Relaxed structures from a DFT study of these cases:
- tetrakis(dimethylamido)hafnium adsorbed on a full inhibitor layer of ethanol (bound by EtOH → C2H5O* + ½ H2; 5.9 per nm²) on bare Mo(110)
- the reaction Hf(NMe2)4 → C8H23HfN4* + H* (by C-H scission; Hf(NMe2)4 = tetrakis(dimethylamido)hafnium) at a full inhibitor layer of ethanol (bound by EtOH → C2H5O* + ½ H2; 5.9 per nm²) on bare Mo(110)
- the reaction [C2H5O]* + Hf(NMe2)4 → NMe2* + [C2H5O]Hf(NMe2)3 (Hf(NMe2)4 = tetrakis(dimethylamido)hafnium) at a full inhibitor layer of ethanol (bound by EtOH → C2H5O* + ½ H2; 5.9 per nm²) on bare Mo(110)
- the reaction Hf(NMe2)4 → Hf(NMe2)3* + NMe2* (Hf(NMe2)4 = tetrakis(dimethylamido)hafnium) at a full inhibitor layer of ethanol (bound by EtOH → C2H5O* + ½ H2; 5.9 per nm²) on bare Mo(110)
- tetrakis(dimethylamido)hafnium adsorbed on a full inhibitor layer of ethanol (bound by EtOH → C2H5O* + ½ H2; 5.9 per nm²), less one molecule per cell, on bare Mo(110)
- the reaction Hf(NMe2)4 → C8H23HfN4* + H* (by C-H scission; Hf(NMe2)4 = tetrakis(dimethylamido)hafnium) at a full inhibitor layer of ethanol (bound by EtOH → C2H5O* + ½ H2; 5.9 per nm²), less one molecule per cell, on bare Mo(110)
- the reaction [C2H5O]* + Hf(NMe2)4 → NMe2* + [C2H5O]Hf(NMe2)3 (Hf(NMe2)4 = tetrakis(dimethylamido)hafnium) at a full inhibitor layer of ethanol (bound by EtOH → C2H5O* + ½ H2; 5.9 per nm²), less one molecule per cell, on bare Mo(110)
- the reaction Hf(NMe2)4 → Hf(NMe2)3* + NMe2* (Hf(NMe2)4 = tetrakis(dimethylamido)hafnium) at a full inhibitor layer of ethanol (bound by EtOH → C2H5O* + ½ H2; 5.9 per nm²), less one molecule per cell, on bare Mo(110)

They can include metastable forms and reference structures, such as a clean host or a free molecule. Learned potentials proposed many of the starting structures, and made any amorphous part.

A slab (C26H69HfMo88N4O9), relaxed in r2SCAN+rVV10 with the first 44 atoms held:
197
Lattice="12.9631 0 0 -6.1003 11.8623 0 0 0 30" pbc="T T F"
Mo 6.482 0 6
Mo 9.15 0.539 6
Mo 11.819 1.078 6
Mo 1.525 1.618 6
Mo 4.194 2.157 6
Mo 6.863 2.696 6
Mo 9.532 3.235 6
Mo -0.762 3.774 6
Mo 1.906 4.314 6
Mo 4.575 4.853 6
Mo 7.244 5.392 6
Mo -3.05 5.931 6
Mo -0.381 6.47 6
Mo 2.288 7.01 6
Mo 4.957 7.549 6
Mo 7.625 8.088 6
Mo -2.669 8.627 6
Mo 0 9.166 6
Mo 2.669 9.706 6
Mo 5.338 10.245 6
Mo -4.957 10.784 6
Mo -2.288 11.323 6
Mo 0 0 8.223
Mo 2.669 0.539 8.223
Mo 5.338 1.078 8.223
Mo 8.007 1.618 8.223
Mo 10.676 2.157 8.223
Mo 0.381 2.696 8.223
Mo 3.05 3.235 8.223
Mo 5.719 3.774 8.223
Mo 8.388 4.314 8.223
Mo -1.906 4.853 8.223
Mo 0.763 5.392 8.223
Mo 3.431 5.931 8.223
Mo 6.1 6.47 8.223
Mo 8.769 7.01 8.223
Mo -1.525 7.549 8.223
Mo 1.144 8.088 8.223
Mo 3.813 8.627 8.223
Mo 6.482 9.166 8.223
Mo -3.813 9.706 8.223
Mo -1.144 10.245 8.223
Mo 1.525 10.784 8.223
Mo 4.194 11.323 8.223
Mo 4.186 2.164 10.45
Mo 4.582 4.874 10.447
Mo 7.257 5.402 10.426
Mo -0.366 6.489 10.448
Mo -2.673 8.64 10.41
Mo 2.679 9.729 10.436
Mo -4.972 10.769 10.445
Mo 9.154 0.532 10.481
Mo 11.824 1.067 10.471
Mo 1.529 1.605 10.454
Mo 6.874 2.697 10.455
Mo 9.538 3.214 10.457
Mo -0.733 3.791 10.453
Mo 1.902 4.309 10.46
Mo -3.054 5.937 10.46
Mo 2.28 7.002 10.494
Mo 4.946 7.561 10.462
Mo 7.613 8.085 10.491
Mo 0.014 9.172 10.48
Mo 5.33 10.251 10.484
Mo -2.273 11.33 10.482
Mo 0.389 11.861 10.467
Mo 5.759 3.762 12.523
Mo -1.892 4.885 12.48
Mo -0.009 0.134 12.65
Mo 2.554 0.464 12.588
Mo 7.964 1.65 12.603
Mo 10.635 2.292 12.602
Mo 0.285 2.718 12.649
Mo 3.151 3.233 12.581
Mo 3.435 5.821 12.595
Mo 8.901 7.026 12.575
Mo -1.497 7.53 12.628
Mo 1.207 8.12 12.573
Mo 3.859 8.606 12.647
Mo 6.572 9.154 12.596
Mo -3.759 9.754 12.647
Mo -1.22 10.182 12.591
Mo 5.417 1.117 12.741
Mo 8.303 4.379 12.733
Mo 6.162 6.391 12.716
Mo 1.566 10.847 12.664
Mo 4.152 11.205 12.685
Mo 0.819 5.355 12.812
O 4.522 6.957 14.047
O 3.556 1.602 14.054
O 9.006 2.746 14.101
O 0.062 7.112 14.109
O -0.163 11.299 14.079
O 7.827 6.053 14.164
O 7.919 9.201 14.294
O 5.581 11.455 14.284
O 0.588 3.952 14.409
H -4.882 11.096 15.072
H 11.259 1.377 15.226
H -1.274 3.53 15.191
C 3.138 1.61 15.425
H 2.045 1.672 15.419
H -3.021 7.193 15.381
C -4.996 10.059 15.429
C 11.65 0.376 15.464
C 8.891 2.643 15.522
C -0.334 4.022 15.487
C 4.518 6.736 15.465
C -0.065 7.499 15.483
H -0.303 8.568 15.498
C -0.268 11.252 15.509
H 6.876 1.913 15.618
H 6.988 3.659 15.585
H 9.988 5.444 15.604
C 8.012 6.295 15.565
H 3.401 3.718 15.711
H -0.578 5.071 15.687
H 5.322 6.028 15.695
H 3.574 6.254 15.725
H 12.68 0.527 15.808
H 9.305 1.677 15.823
H 7.522 7.244 15.802
H 2.027 7.754 15.801
H -2.922 9.653 15.766
H 1.482 10.02 15.756
H -1.015 10.496 15.771
H 5.455 0.356 15.855
H 3.416 0.652 15.877
C 9.476 6.36 15.913
H -0.921 6.968 15.912
H 5.659 8.492 15.913
H 3.921 8.756 15.882
H 1.774 11.752 15.881
C 7.46 2.758 15.986
H 9.511 3.431 15.963
H 7.012 9.998 15.959
H 4.824 2.754 16.132
H 7.512 5.495 16.121
C 1.071 10.959 16.136
C 3.734 2.781 16.169
H 1.425 6.145 16.232
C 4.698 8.048 16.181
H 3.756 11.287 16.163
C 1.196 7.213 16.254
C -3.846 9.72 16.35
H 0.489 2.337 16.551
C 4.732 11.577 16.553
C 0.226 3.378 16.738
H -3.997 8.775 16.874
H 5.223 10.677 16.928
H 9.611 6.499 16.991
H 7.418 2.78 17.08
H 1.119 3.902 17.083
H -3.73 10.505 17.103
H 3.415 2.763 17.215
H 0.983 10.899 17.225
H 1.089 7.534 17.294
H 4.657 7.912 17.265
H 10.69 0.401 17.393
H -0.516 3.399 17.54
H 10.359 4.391 17.836
H -1.515 8.473 17.93
H 6.739 9.02 18.036
H -1.511 10.231 18.099
H -0.574 5.767 18.271
H 6.549 6.456 18.457
C -1.321 9.289 18.635
H 8.932 4.624 18.847
C 10.025 4.604 18.862
H -0.246 9.268 18.884
C 7.107 9.082 19.07
H 7.793 9.929 19.128
N -2.401 5.853 19.348
C -0.951 5.852 19.302
H 10.339 3.754 19.488
C 6.882 6.724 19.473
N 7.772 7.866 19.479
H -0.543 6.779 19.722
H 6.239 9.297 19.712
N -2.151 9.171 19.815
H -0.524 5.014 19.875
H 7.377 5.841 19.898
H 5.983 6.906 20.081
Hf -3.301 7.519 20.126
H -2.201 11.237 20.257
C -1.94 10.276 20.726
H -0.889 10.347 21.046
H -2.555 10.157 21.62
N -3.478 7.31 22.143
H -1.646 6.284 22.278
H 7.631 8.26 22.371
C -2.462 6.629 22.92
C 8.396 7.769 22.976
H -2.867 5.748 23.441
H 7.919 6.937 23.516
H -2.026 7.289 23.685
H -4.222 8.487 23.736

A slab (C26H69HfMo88N4O9), relaxed in r2SCAN+rVV10 with the first 44 atoms held:
197
Lattice="12.9631 0 0 -6.1003 11.8623 0 0 0 30" pbc="T T F"
Mo 6.482 0 6
Mo 9.15 0.539 6
Mo 11.819 1.078 6
Mo 1.525 1.618 6
Mo 4.194 2.157 6
Mo 6.863 2.696 6
Mo 9.532 3.235 6
Mo -0.762 3.774 6
Mo 1.906 4.314 6
Mo 4.575 4.853 6
Mo 7.244 5.392 6
Mo -3.05 5.931 6
Mo -0.381 6.47 6
Mo 2.288 7.01 6
Mo 4.957 7.549 6
Mo 7.625 8.088 6
Mo -2.669 8.627 6
Mo 0 9.166 6
Mo 2.669 9.706 6
Mo 5.338 10.245 6
Mo -4.957 10.784 6
Mo -2.288 11.323 6
Mo 0 0 8.223
Mo 2.669 0.539 8.223
Mo 5.338 1.078 8.223
Mo 8.007 1.618 8.223
Mo 10.676 2.157 8.223
Mo 0.381 2.696 8.223
Mo 3.05 3.235 8.223
Mo 5.719 3.774 8.223
Mo 8.388 4.314 8.223
Mo -1.906 4.853 8.223
Mo 0.763 5.392 8.223
Mo 3.431 5.931 8.223
Mo 6.1 6.47 8.223
Mo 8.769 7.01 8.223
Mo -1.525 7.549 8.223
Mo 1.144 8.088 8.223
Mo 3.813 8.627 8.223
Mo 6.482 9.166 8.223
Mo -3.813 9.706 8.223
Mo -1.144 10.245 8.223
Mo 1.525 10.784 8.223
Mo 4.194 11.323 8.223
Mo 1.537 1.607 10.45
Mo 4.191 2.164 10.449
Mo 6.873 2.698 10.446
Mo 9.541 3.227 10.447
Mo 4.58 4.875 10.44
Mo 7.269 5.404 10.443
Mo -2.687 8.627 10.417
Mo 2.68 9.713 10.427
Mo -4.962 10.77 10.425
Mo 9.175 0.543 10.492
Mo 11.838 1.075 10.468
Mo -0.744 3.788 10.465
Mo 1.897 4.308 10.451
Mo 9.909 5.934 10.466
Mo -0.377 6.493 10.463
Mo 2.274 7.003 10.494
Mo 4.946 7.557 10.467
Mo 7.609 8.069 10.494
Mo 0.007 9.167 10.474
Mo 5.326 10.246 10.465
Mo -2.265 11.344 10.471
Mo 0.393 11.858 10.457
Mo 5.752 3.76 12.514
Mo -1.924 4.852 12.492
Mo 0.001 0.113 12.603
Mo 2.546 0.487 12.592
Mo 7.959 1.66 12.567
Mo 0.355 2.804 12.634
Mo 3.155 3.234 12.586
Mo 3.419 5.829 12.59
Mo -1.522 7.54 12.642
Mo 1.198 8.137 12.569
Mo 6.537 9.167 12.579
Mo -3.755 9.768 12.58
Mo -1.219 10.183 12.581
Mo 4.101 11.193 12.639
Mo 5.413 1.112 12.748
Mo 10.724 2.239 12.718
Mo 8.33 4.36 12.709
Mo 6.101 6.373 12.732
Mo 8.863 7.065 12.692
Mo 3.889 8.617 12.665
Mo 1.545 10.834 12.652
Mo 0.827 5.371 12.828
O 11.309 0.515 14.054
O 3.566 1.6 14.068
O 9.038 2.63 14.128
O 4.477 6.903 14.108
O 0.05 7.106 14.086
O 8.059 8.873 14.138
O -0.151 11.285 14.083
O 7.769 5.966 14.162
O 0.595 3.973 14.454
H -1.261 3.374 15.127
H -4.966 10.568 15.279
C 11.72 0.436 15.43
H -0.145 0.458 15.446
C 3.161 1.615 15.441
C -4.821 9.489 15.429
H -2.696 9.525 15.412
H 9.194 1.113 15.477
H 2.065 1.58 15.452
H 6.832 1.97 15.454
C 8.959 2.181 15.482
C -0.403 3.983 15.46
C 4.367 6.475 15.472
C -0.138 7.431 15.468
H -0.355 8.502 15.525
H 5.368 10.182 15.479
C -0.221 11.198 15.513
H 3.23 3.742 15.624
H -0.792 5 15.589
H 5.068 5.647 15.618
C 7.87 6.049 15.582
H 3.363 6.069 15.611
H -2.968 6.282 15.606
H 1.436 9.829 15.61
H 9.464 4.618 15.741
H -1.029 6.904 15.824
H -1.028 10.508 15.777
H 5.608 0.322 15.9
H 3.53 0.703 15.925
H 11.378 1.335 15.947
H 7.646 7.077 15.876
H 1.861 11.503 15.929
H 7.094 5.404 16.009
H 1.93 7.658 15.958
H 7.311 9.12 16.041
C 7.599 2.417 16.091
H 9.736 2.694 16.062
C 3.652 2.867 16.127
H 4.742 2.939 16.085
C 9.24 5.636 16.058
C -3.495 9.235 16.1
C 1.096 10.747 16.096
C 5.095 11.048 16.084
H 7.377 3.48 16.171
H 1.31 6.012 16.154
H 3.941 8.437 16.247
H 4.005 11.064 16.157
C 1.073 7.069 16.284
H 5.647 7.989 16.31
H -3.359 8.182 16.343
C 4.631 7.61 16.429
H 0.486 2.432 16.67
C 0.128 3.457 16.779
H -3.417 9.818 17.024
H 7.552 1.971 17.089
H 0.955 4.068 17.146
H 9.307 5.697 17.149
H 5.516 10.936 17.087
H 3.334 2.879 17.173
H 0.999 10.57 17.171
H 0.892 7.264 17.344
H -4.93 11.71 17.293
H -0.666 3.464 17.533
H 4.506 7.27 17.461
H -1.668 7.691 18.072
H -1.258 11.652 18.139
C 1.338 0.19 18.327
H 2.112 0.961 18.3
H 4.99 1.541 18.326
H 7.388 9.445 18.334
H 0.403 0.664 18.664
H 6.314 0.475 18.839
C 5.218 0.579 18.807
H 0.344 8.929 18.84
H -3.178 7.879 18.965
C -2.091 7.843 19.077
N -4.369 10.969 19.197
C 7.575 9.946 19.297
H 6.615 10.362 19.642
H -1.841 6.952 19.673
N -1.594 9.053 19.692
C -0.151 9.027 19.819
H 7.867 9.173 20.019
N 4.618 0.465 20.121
H 0.216 9.948 20.283
Hf -2.666 10.691 20.28
H 0.19 8.183 20.438
H 4.84 2.491 20.673
C 5.082 1.48 21.034
H 6.174 1.44 21.167
H 4.618 1.349 22.013
H -4.844 11.748 22.056
N -3.194 10.457 22.231
H -1.682 9.096 22.744
C -4.352 11.116 22.801
C -2.544 9.595 23.194
H -5.095 10.39 23.166
H -3.225 8.815 23.567
H -4.077 11.754 23.653
H -2.19 10.16 24.069

A slab (C18H45Mo88O9), relaxed in r2SCAN+rVV10 with the first 44 atoms held:
160
Lattice="12.9631 0 0 -6.1003 11.8623 0 0 0 25" pbc="T T F"
Mo 6.482 0 6
Mo 9.15 0.539 6
Mo 11.819 1.078 6
Mo 1.525 1.618 6
Mo 4.194 2.157 6
Mo 6.863 2.696 6
Mo 9.532 3.235 6
Mo -0.762 3.774 6
Mo 1.906 4.314 6
Mo 4.575 4.853 6
Mo 7.244 5.392 6
Mo -3.05 5.931 6
Mo -0.381 6.47 6
Mo 2.288 7.01 6
Mo 4.957 7.549 6
Mo 7.625 8.088 6
Mo -2.669 8.627 6
Mo 0 9.166 6
Mo 2.669 9.706 6
Mo 5.338 10.245 6
Mo -4.957 10.784 6
Mo -2.288 11.323 6
Mo 0 0 8.223
Mo 2.669 0.539 8.223
Mo 5.338 1.078 8.223
Mo 8.007 1.618 8.223
Mo 10.676 2.157 8.223
Mo 0.381 2.696 8.223
Mo 3.05 3.235 8.223
Mo 5.719 3.774 8.223
Mo 8.388 4.314 8.223
Mo -1.906 4.853 8.223
Mo 0.763 5.392 8.223
Mo 3.431 5.931 8.223
Mo 6.1 6.47 8.223
Mo 8.769 7.01 8.223
Mo -1.525 7.549 8.223
Mo 1.144 8.088 8.223
Mo 3.813 8.627 8.223
Mo 6.482 9.166 8.223
Mo -3.813 9.706 8.223
Mo -1.144 10.245 8.223
Mo 1.525 10.784 8.223
Mo 4.194 11.323 8.223
Mo 4.192 2.166 10.45
Mo 6.873 2.697 10.445
Mo 9.539 3.227 10.446
Mo 4.579 4.876 10.44
Mo 7.269 5.406 10.444
Mo -2.686 8.629 10.416
Mo 2.679 9.713 10.428
Mo -4.963 10.769 10.426
Mo 9.175 0.541 10.492
Mo 11.837 1.074 10.468
Mo 1.537 1.607 10.45
Mo -0.745 3.787 10.463
Mo 1.897 4.307 10.452
Mo 9.909 5.934 10.465
Mo -0.376 6.492 10.46
Mo 2.273 7.004 10.494
Mo 4.946 7.557 10.466
Mo 7.61 8.07 10.494
Mo 0.008 9.167 10.474
Mo 5.326 10.245 10.467
Mo -2.266 11.342 10.472
Mo 0.392 11.859 10.457
Mo 5.751 3.756 12.514
Mo -1.917 4.848 12.492
Mo 0 0.111 12.601
Mo 2.545 0.485 12.59
Mo 7.959 1.658 12.568
Mo 0.353 2.802 12.634
Mo 3.157 3.234 12.587
Mo 3.421 5.829 12.589
Mo -1.52 7.538 12.634
Mo 1.197 8.135 12.571
Mo 6.542 9.164 12.585
Mo -3.757 9.765 12.589
Mo -1.22 10.185 12.582
Mo 4.1 11.192 12.639
Mo 5.41 1.114 12.749
Mo 10.723 2.238 12.719
Mo 8.338 4.353 12.706
Mo 6.103 6.379 12.727
Mo 8.864 7.059 12.682
Mo 3.885 8.614 12.665
Mo 1.541 10.837 12.654
Mo 0.825 5.371 12.828
O 11.312 0.515 14.052
O 3.556 1.601 14.069
O 9.041 2.629 14.127
O 7.763 5.967 14.15
O 4.474 6.901 14.108
O 0.045 7.107 14.09
O -0.16 11.294 14.085
O 8.055 8.884 14.164
O 0.602 3.974 14.452
H -1.252 3.39 15.146
H -4.929 10.596 15.283
C 11.716 0.437 15.43
H 2.044 1.624 15.439
C 3.14 1.59 15.439
C -4.83 9.515 15.449
H -0.149 0.447 15.453
H 9.195 1.118 15.483
H 6.837 1.969 15.451
C 8.961 2.186 15.483
C -0.388 3.998 15.467
C 4.337 6.473 15.47
C -0.16 7.469 15.46
H -0.384 8.539 15.48
H -2.704 9.391 15.465
H 5.344 10.185 15.485
C -0.26 11.218 15.514
H -0.769 5.019 15.589
H 5.028 5.638 15.627
H 3.326 6.076 15.59
C 7.846 6.055 15.571
H -2.995 6.311 15.626
H 3.324 3.7 15.736
H 9.453 4.64 15.739
H 1.407 9.864 15.655
H -1.051 6.946 15.823
H -1.069 10.527 15.763
H 5.556 0.343 15.889
H 3.448 0.638 15.886
H 11.379 1.341 15.942
H 7.612 7.083 15.855
H 1.907 7.702 15.939
H 7.07 5.407 15.99
H 7.277 9.186 16.049
H 1.809 11.542 15.983
C 7.601 2.425 16.087
H 9.739 2.702 16.061
H 4.794 2.794 16.131
C 9.215 5.652 16.061
C 1.046 10.779 16.13
H 3.984 11.081 16.147
C 5.073 11.056 16.084
C 3.703 2.777 16.184
H 7.376 3.489 16.153
H 3.924 8.442 16.227
C -3.53 9.224 16.162
H 1.27 6.082 16.257
C 1.043 7.148 16.305
H 5.62 7.968 16.336
C 4.596 7.605 16.43
H -3.472 8.197 16.52
H 0.48 2.446 16.694
C 0.151 3.482 16.786
H -3.419 9.896 17.018
H 7.55 1.991 17.089
H 1.001 4.078 17.124
H 5.484 10.942 17.092
H 3.399 2.744 17.233
H 9.266 5.703 17.153
H 0.923 10.603 17.203
H 0.861 7.426 17.346
H 4.438 7.27 17.459
H -0.628 3.528 17.553

A slab (C18H45Mo88O9), relaxed in r2SCAN+rVV10 with the first 44 atoms held:
160
Lattice="12.9631 0 0 -6.1003 11.8623 0 0 0 25" pbc="T T F"
Mo 6.482 0 6
Mo 9.15 0.539 6
Mo 11.819 1.078 6
Mo 1.525 1.618 6
Mo 4.194 2.157 6
Mo 6.863 2.696 6
Mo 9.532 3.235 6
Mo -0.762 3.774 6
Mo 1.906 4.314 6
Mo 4.575 4.853 6
Mo 7.244 5.392 6
Mo -3.05 5.931 6
Mo -0.381 6.47 6
Mo 2.288 7.01 6
Mo 4.957 7.549 6
Mo 7.625 8.088 6
Mo -2.669 8.627 6
Mo 0 9.166 6
Mo 2.669 9.706 6
Mo 5.338 10.245 6
Mo -4.957 10.784 6
Mo -2.288 11.323 6
Mo 0 0 8.223
Mo 2.669 0.539 8.223
Mo 5.338 1.078 8.223
Mo 8.007 1.618 8.223
Mo 10.676 2.157 8.223
Mo 0.381 2.696 8.223
Mo 3.05 3.235 8.223
Mo 5.719 3.774 8.223
Mo 8.388 4.314 8.223
Mo -1.906 4.853 8.223
Mo 0.763 5.392 8.223
Mo 3.431 5.931 8.223
Mo 6.1 6.47 8.223
Mo 8.769 7.01 8.223
Mo -1.525 7.549 8.223
Mo 1.144 8.088 8.223
Mo 3.813 8.627 8.223
Mo 6.482 9.166 8.223
Mo -3.813 9.706 8.223
Mo -1.144 10.245 8.223
Mo 1.525 10.784 8.223
Mo 4.194 11.323 8.223
Mo 1.53 1.607 10.447
Mo 9.537 3.215 10.437
Mo 4.573 4.86 10.43
Mo -2.689 8.632 10.424
Mo 2.664 9.707 10.431
Mo 9.154 0.535 10.461
Mo 11.829 1.061 10.45
Mo 4.192 2.161 10.454
Mo 6.875 2.692 10.454
Mo -0.74 3.781 10.454
Mo 1.898 4.307 10.45
Mo 7.255 5.403 10.473
Mo 9.903 5.932 10.463
Mo -0.382 6.485 10.453
Mo 2.261 7.004 10.464
Mo 4.959 7.557 10.484
Mo 7.608 8.073 10.534
Mo -0.003 9.167 10.471
Mo 5.317 10.234 10.483
Mo -4.975 10.766 10.456
Mo -2.268 11.345 10.467
Mo 0.394 11.861 10.457
Mo 5.728 3.784 12.544
Mo -1.939 4.888 12.492
Mo 0.033 0.071 12.602
Mo 2.565 0.483 12.619
Mo 7.973 1.663 12.597
Mo 10.65 2.235 12.579
Mo 0.287 2.689 12.648
Mo 3.129 3.189 12.575
Mo 3.414 5.776 12.553
Mo -1.524 7.531 12.648
Mo 1.213 8.073 12.566
Mo 3.77 8.498 12.63
Mo -3.744 9.771 12.582
Mo -1.192 10.187 12.582
Mo 1.574 10.844 12.632
Mo 4.143 11.224 12.605
Mo 5.441 1.086 12.724
Mo 8.329 4.371 12.699
Mo 6.022 6.376 12.741
Mo 8.87 7.087 12.703
Mo 0.791 5.301 12.783
Mo 6.477 9.208 12.768
O 3.653 1.636 14.049
O 9.101 2.603 14.142
O 7.798 5.941 14.139
O 0.066 7.034 14.113
O 5.298 7.944 14.114
O 5.749 11.01 14.148
O -0.138 11.284 14.09
O 8.175 8.799 14.156
O 0.518 3.898 14.401
H -1.406 3.38 14.931
H 1.3 8.238 15.201
H 11.593 0.817 15.294
C -0.546 3.937 15.34
H -4.608 10.497 15.272
H 9.267 1.02 15.41
C 3.446 2.08 15.403
H 2.89 3.026 15.37
H 3.162 6.888 15.44
C 0.367 7.686 15.36
C -4.632 9.417 15.447
C 5.739 11.621 15.446
C 9.09 2.098 15.48
H 9.588 4.532 15.544
H -0.873 4.973 15.462
H -2.853 6.209 15.538
C 5.189 7.559 15.497
H -0.423 8.419 15.545
H -2.534 9.048 15.468
C -0.312 11.258 15.514
H 6.949 2.025 15.599
C 7.977 5.95 15.557
H 5.556 6.533 15.583
H 1.704 0.901 15.714
H 5.41 0.374 15.823
H 4.431 2.291 15.835
H 3.342 8.603 15.85
H -1.081 10.518 15.751
C 9.369 5.519 15.948
H 7.768 6.958 15.917
H 1.373 9.984 15.949
H 3.794 10.823 15.859
H 6.747 11.58 15.868
H 9.936 2.536 16.025
H 7.221 5.281 15.982
C 3.77 7.61 15.991
H 7.442 9.192 16.048
H 1.728 11.702 15.991
H 5.842 8.208 16.084
H 3.199 0.099 16.219
C 2.674 1.055 16.193
C 7.791 2.384 16.197
C -3.373 8.993 16.167
C 0.977 10.956 16.235
H 1.205 5.934 16.284
H 7.653 3.451 16.358
C 4.745 10.966 16.376
H 0.098 2.275 16.545
C 0.532 6.755 16.536
H -3.43 7.981 16.559
C -0.137 3.333 16.666
H 5.093 9.994 16.727
H -0.419 6.343 16.875
H 9.465 5.487 17.038
H -3.187 9.672 17.004
H 0.743 3.835 17.073
H 3.743 7.355 17.055
H 2.515 1.404 17.217
H 7.783 1.885 17.169
H 4.576 11.602 17.25
H 0.813 10.965 17.317
H -0.952 3.427 17.39
H 0.97 7.318 17.365

A slab (C26H69HfMo88N4O9), relaxed in r2SCAN+rVV10 with the first 44 atoms held:
197
Lattice="12.9631 0 0 -6.1003 11.8623 0 0 0 30" pbc="T T F"
Mo 6.482 0 6
Mo 9.15 0.539 6
Mo 11.819 1.078 6
Mo 1.525 1.618 6
Mo 4.194 2.157 6
Mo 6.863 2.696 6
Mo 9.532 3.235 6
Mo -0.762 3.774 6
Mo 1.906 4.314 6
Mo 4.575 4.853 6
Mo 7.244 5.392 6
Mo -3.05 5.931 6
Mo -0.381 6.47 6
Mo 2.288 7.01 6
Mo 4.957 7.549 6
Mo 7.625 8.088 6
Mo -2.669 8.627 6
Mo 0 9.166 6
Mo 2.669 9.706 6
Mo 5.338 10.245 6
Mo -4.957 10.784 6
Mo -2.288 11.323 6
Mo 0 0 8.223
Mo 2.669 0.539 8.223
Mo 5.338 1.078 8.223
Mo 8.007 1.618 8.223
Mo 10.676 2.157 8.223
Mo 0.381 2.696 8.223
Mo 3.05 3.235 8.223
Mo 5.719 3.774 8.223
Mo 8.388 4.314 8.223
Mo -1.906 4.853 8.223
Mo 0.763 5.392 8.223
Mo 3.431 5.931 8.223
Mo 6.1 6.47 8.223
Mo 8.769 7.01 8.223
Mo -1.525 7.549 8.223
Mo 1.144 8.088 8.223
Mo 3.813 8.627 8.223
Mo 6.482 9.166 8.223
Mo -3.813 9.706 8.223
Mo -1.144 10.245 8.223
Mo 1.525 10.784 8.223
Mo 4.194 11.323 8.223
Mo 11.825 1.052 10.446
Mo 1.533 1.603 10.446
Mo 4.194 2.157 10.441
Mo 9.532 3.22 10.435
Mo -0.761 3.768 10.439
Mo 4.58 4.853 10.447
Mo 9.886 5.935 10.436
Mo -2.683 8.624 10.421
Mo 2.68 9.716 10.428
Mo -4.963 10.783 10.435
Mo 0.396 11.86 10.447
Mo 9.141 0.539 10.452
Mo 6.859 2.701 10.468
Mo 1.908 4.316 10.486
Mo 7.257 5.412 10.488
Mo -0.392 6.462 10.464
Mo 2.281 6.999 10.472
Mo 4.939 7.529 10.497
Mo 7.599 8.078 10.527
Mo 0.01 9.161 10.463
Mo 5.33 10.242 10.49
Mo -2.26 11.342 10.457
Mo 5.712 3.79 12.541
Mo 1.223 8.112 12.543
Mo 2.573 0.482 12.583
Mo 7.921 1.658 12.597
Mo 10.551 2.192 12.578
Mo 0.212 2.661 12.585
Mo 3.149 3.151 12.636
Mo -1.906 4.81 12.568
Mo -1.53 7.492 12.613
Mo 3.786 8.547 12.634
Mo 6.56 9.17 12.631
Mo -3.743 9.779 12.56
Mo -1.193 10.195 12.559
Mo 1.555 10.856 12.622
Mo 4.148 11.281 12.621
Mo -0.021 0.095 12.662
Mo 5.358 1.096 12.738
Mo 8.448 4.376 12.704
Mo 0.719 5.413 12.678
Mo 8.877 7.067 12.688
Mo 3.419 5.81 12.753
Mo 5.991 6.428 12.758
H 2.235 4.504 13.6
O -0.4 4.207 14.056
O 7.814 5.932 14.123
O 0.063 7.179 14.129
O 5.383 8.169 14.118
O -0.094 11.276 14.077
O 3.623 1.517 14.156
O 8.989 2.651 14.159
O 8.294 8.814 14.182
O 5.576 11.331 14.284
C 3.228 6.29 14.985
H 3.25 7.385 15.003
H 11.303 1.293 15.137
H 5.677 4.971 15.065
H 2.165 6.051 15.119
H -2.238 9.572 15.182
H 2.071 0.956 15.35
H 4.389 3.807 15.32
H -0.273 8.828 15.277
C 11.405 0.241 15.443
C 3.164 0.969 15.403
H -2.771 6.13 15.351
C 0.287 7.893 15.354
H 1.353 8.144 15.401
H -4.569 10.463 15.389
H 2.11 11.166 15.394
H -2.613 11.788 15.435
H 8.817 1.111 15.475
C 8.823 2.198 15.509
H 6.726 2.646 15.459
C -0.528 4.018 15.466
C 8.063 6.075 15.525
C 5.558 8.556 15.499
C -4.356 9.391 15.466
H 6.269 9.371 15.492
H 3.711 9.654 15.491
C -0.006 11.494 15.496
H 6.011 0.707 15.647
H 1.134 2.693 15.559
H -1.296 3.249 15.609
H 9.556 4.526 15.634
C 4.891 4.666 15.787
H 7.964 7.129 15.77
H -0.894 4.945 15.898
C 9.432 5.572 15.903
C -2.938 9.153 15.91
H 4.342 11.779 15.852
H 1.542 4.348 16.024
H 5.968 7.701 16.041
H -2.727 8.089 15.996
H -0.862 11.018 15.981
H 0.466 0.477 16.141
H 9.702 2.504 16.09
C 0.77 3.577 16.087
H 7.274 5.544 16.054
N 3.996 5.746 16.101
C 1.286 10.985 16.091
C 7.562 2.714 16.161
H 7.935 8.973 16.221
C 4.312 9.061 16.187
H 1.253 9.92 16.284
C 12.464 0.14 16.52
H 7.665 3.749 16.473
H -1.14 6.797 16.549
C 3.609 1.709 16.641
C -0.112 7.149 16.606
H 3.684 8.255 16.564
H 4.693 1.792 16.71
H 3.19 2.712 16.702
H 5.393 4.292 16.695
H 0.549 6.306 16.809
H -2.781 9.619 16.889
H 6.476 10.985 16.897
H 7.331 2.119 17.049
H 9.6 5.687 16.978
H 4.595 9.693 17.034
H 1.497 11.498 17.033
H 0.617 3.317 17.138
H 12.187 0.784 17.36
H 3.258 1.144 17.511
H -0.05 7.833 17.454
H 2.067 8.836 17.725
Hf 3.995 6.097 18.133
H 7.833 6.829 18.142
H 7.054 5.239 18.173
C 7.102 6.206 18.681
N 5.807 6.838 18.744
C 2.086 8.635 18.792
H 6.589 8.805 18.797
H 2.235 2.869 19.033
N 3.813 4.286 19.072
H 1.727 4.561 19.137
N 2.683 7.355 19.072
H 4.695 2.363 19.156
H 5.828 3.721 19.225
H 1.051 8.692 19.164
H 2.639 9.458 19.278
C 5.928 8.138 19.377
C 4.837 3.385 19.54
C 2.491 3.848 19.467
H 4.955 8.625 19.463
H 7.514 6.027 19.687
H 6.36 8.06 20.387
C 2.603 7.078 20.501
H 4.85 3.317 20.64
H 2.399 3.754 20.562
H 3.135 6.157 20.758
H 1.561 6.968 20.834
H 3.053 7.893 21.089
